Relaxed structures from a DFT study of these cases:
- the reaction Hf* + F* + HI(g) → HfI* + HF(g) at a top Hf atom (originally bonded to 6 F) on amorphous HfF4
- the reaction HfI* + 3 F* → Hf vacancy + HfF3I(g) at a top Hf atom (originally bonded to 6 F) on amorphous HfF4
- the reaction Hf* + 4 F* → Hf vacancy + HfF4(g) at a top Hf atom (originally bonded to 6 F) on amorphous HfF4
- the reaction Hf* + 4 F* + HI(g) → Hf vacancy + HfF3I(g) + HF(g) at a top Hf atom (originally bonded to 6 F) on amorphous HfF4
- the reaction Hf* + F* + SiI4(g) → HfI* + SiFI3(g) at a top Hf atom (originally bonded to 6 F) on amorphous HfF4
- the reaction Hf* + 4 F* + SiI4(g) → Hf vacancy + HfF3I(g) + SiFI3(g) at a top Hf atom (originally bonded to 6 F) on amorphous HfF4
- a top Hf atom (originally bonded to 6 F) carrying 1 I (the surface has 1 F fewer) on amorphous HfF4

They can include metastable forms and reference structures, such as a clean host or a free molecule. Learned potentials proposed many of the starting structures, and made any amorphous part.

A slab (F83Hf21I), relaxed in r2SCAN+rVV10 with the first 41 atoms held:
105
Lattice="11.8 0 0 0 11.8 0 0 0 30" pbc="T T F"
F 5.717 9.584 6
F 1.492 7.548 6.907
F 9.397 2.659 7.144
F 1.214 11.111 7.293
F 5.964 4.958 7.647
F 2.848 3.16 7.697
F 9.274 11.02 7.718
F 5.382 11.571 7.737
F 3.58 6.214 7.822
F 3.494 8.928 7.803
Hf 5.394 9.531 7.841
F 5.854 7.575 8.051
F 11.416 1.073 8.326
F 5.754 2.096 8.572
F 0.294 3.442 8.555
F 7.288 9.639 8.612
F 8.407 6.707 8.658
Hf 2.073 7.484 8.687
Hf 10.201 2.698 8.822
F 10.072 4.825 8.817
F 11.653 7.276 8.796
F 3.118 0.094 8.944
F 1.584 5.478 9.087
Hf 5.205 5.897 9.073
Hf 1.021 11.507 9.11
F 1.482 9.423 9.271
Hf 2.189 3.504 9.42
Hf 8.826 10.73 9.517
Hf 5.036 0.693 9.615
F 9.318 0.978 9.594
F 9.474 8.8 9.646
Hf 9.971 6.732 9.745
F 4.931 10.3 9.732
F 11.016 10.793 9.744
F 8.427 3.249 9.844
F 3.878 7.447 9.807
F 1.375 1.622 9.867
F 7.02 11.754 9.894
F 3.743 4.77 10.005
F 3.712 2.307 10.123
F 6.196 4.356 10.172
F 6.277 6.846 10.534
F 10.864 2.771 10.876
F 1.663 7.326 10.863
F 10.91 5.329 10.995
F 1.721 11.216 11.13
F 6.02 1.926 11.168
F 11.093 7.776 11.229
F 1.291 3.809 11.307
F 8.686 6.655 11.338
F 4.149 0.24 11.474
Hf 7.342 3.402 11.54
F 7.391 8.908 11.541
F 9.024 11.046 11.599
F 8.409 1.653 12.017
F 11.287 0.406 12.115
F 9.148 4.088 12.209
F 6.879 5.176 12.377
Hf 11.331 3.989 12.483
Hf 6.97 7.284 12.497
F 2.311 9.23 12.495
F 4.932 7.175 12.634
Hf 0.803 7.781 12.625
F 0.615 5.718 12.829
F 11.579 9.582 12.808
Hf 2.889 11.156 12.792
F 4.642 10.106 12.87
F 2.373 1.37 13.028
Hf 9.674 0.491 13.117
F 4.184 4.452 13.279
F 10.511 2.388 13.457
F 6.783 2.948 13.502
F 2.513 6.927 13.536
F 10.855 7.365 13.631
F 1.106 3.385 13.748
F 4.603 1.477 13.811
F 8.468 6.955 13.877
F 6.681 8.81 13.934
F 9.487 10.431 14.033
F 6.562 11.531 13.973
F 1.27 11.077 14.061
F 10.43 4.873 14.186
Hf 3.085 2.897 14.312
F 6.142 6.248 14.442
Hf 4.165 6.264 14.51
F 8.373 1.232 14.617
F 0.961 8.548 14.666
F 10.933 0.286 14.784
F 3.564 10.985 14.788
F 4.241 8.377 14.866
Hf 5.417 10.066 14.907
Hf 11.417 10.075 14.899
Hf 6.371 1.643 15.048
F 2.79 4.741 15.159
Hf 9.983 6.534 15.315
F 4.904 3.104 15.443
F 10.172 8.569 15.694
F 2.498 1.948 15.806
F 5.499 0.115 16.06
F 11.656 6.29 16.136
F 4.31 6.321 16.381
F 6.194 9.437 16.499
F 7.087 2.28 16.654
F 0.178 10.395 16.656
I 8.236 5.642 17.147

A slab (F83Hf21I), relaxed in r2SCAN+rVV10 with the first 41 atoms held:
105
Lattice="11.8 0 0 0 11.8 0 0 0 30" pbc="T T F"
F 5.717 9.584 6
F 1.492 7.548 6.907
F 9.397 2.659 7.144
F 1.214 11.111 7.293
F 5.964 4.958 7.647
F 2.848 3.16 7.697
F 9.274 11.02 7.718
F 5.382 11.571 7.737
F 3.58 6.214 7.822
F 3.494 8.928 7.803
Hf 5.394 9.531 7.841
F 5.854 7.575 8.051
F 11.416 1.073 8.326
F 5.754 2.096 8.572
F 0.294 3.442 8.555
F 7.288 9.639 8.612
F 8.407 6.707 8.658
Hf 2.073 7.484 8.687
Hf 10.201 2.698 8.822
F 10.072 4.825 8.817
F 11.653 7.276 8.796
F 3.118 0.094 8.944
F 1.584 5.478 9.087
Hf 5.205 5.897 9.073
Hf 1.021 11.507 9.11
F 1.482 9.423 9.271
Hf 2.189 3.504 9.42
Hf 8.826 10.73 9.517
Hf 5.036 0.693 9.615
F 9.318 0.978 9.594
F 9.474 8.8 9.646
Hf 9.971 6.732 9.745
F 4.931 10.3 9.732
F 11.016 10.793 9.744
F 8.427 3.249 9.844
F 3.878 7.447 9.807
F 1.375 1.622 9.867
F 7.02 11.754 9.894
F 3.743 4.77 10.005
F 3.712 2.307 10.123
F 6.196 4.356 10.172
F 6.273 6.849 10.532
F 10.862 2.767 10.879
F 1.658 7.331 10.862
F 10.909 5.321 10.992
F 1.716 11.215 11.131
F 6.021 1.929 11.168
F 1.291 3.797 11.306
F 8.676 6.645 11.324
F 11.082 7.755 11.254
F 4.143 0.242 11.473
Hf 7.342 3.406 11.541
F 7.397 8.913 11.52
F 9.025 11.05 11.598
F 8.41 1.658 12.017
F 11.29 0.4 12.124
F 9.149 4.089 12.214
F 6.879 5.182 12.38
Hf 11.331 3.988 12.483
Hf 6.975 7.294 12.487
F 2.308 9.23 12.495
F 4.94 7.17 12.643
Hf 0.812 7.773 12.634
F 0.632 5.706 12.812
F 11.566 9.56 12.816
Hf 2.883 11.158 12.791
F 4.636 10.11 12.866
F 2.369 1.37 13.029
Hf 9.673 0.493 13.118
F 4.188 4.454 13.278
F 10.515 2.388 13.462
F 6.786 2.953 13.501
F 2.52 6.925 13.545
F 10.909 7.325 13.692
F 4.606 1.486 13.806
F 1.106 3.391 13.753
F 8.489 7.001 13.838
F 6.679 8.823 13.918
F 9.481 10.434 14.028
F 6.558 11.539 13.965
F 1.26 11.076 14.06
F 10.423 4.882 14.193
Hf 3.088 2.899 14.306
Hf 4.18 6.269 14.521
F 6.154 6.254 14.469
F 8.375 1.229 14.617
F 0.979 8.568 14.673
F 10.93 0.281 14.791
F 3.565 10.997 14.786
F 4.248 8.387 14.861
Hf 5.419 10.076 14.899
Hf 11.408 10.072 14.901
Hf 6.373 1.654 15.05
F 2.812 4.738 15.163
Hf 9.942 6.522 15.338
F 4.905 3.106 15.444
F 10.133 8.562 15.677
F 2.496 1.96 15.806
F 5.506 0.127 16.062
F 8.451 5.943 16.31
F 4.271 6.356 16.394
F 6.215 9.451 16.484
F 7.109 2.323 16.632
F 0.143 10.37 16.669
I 0.162 5.987 17.051
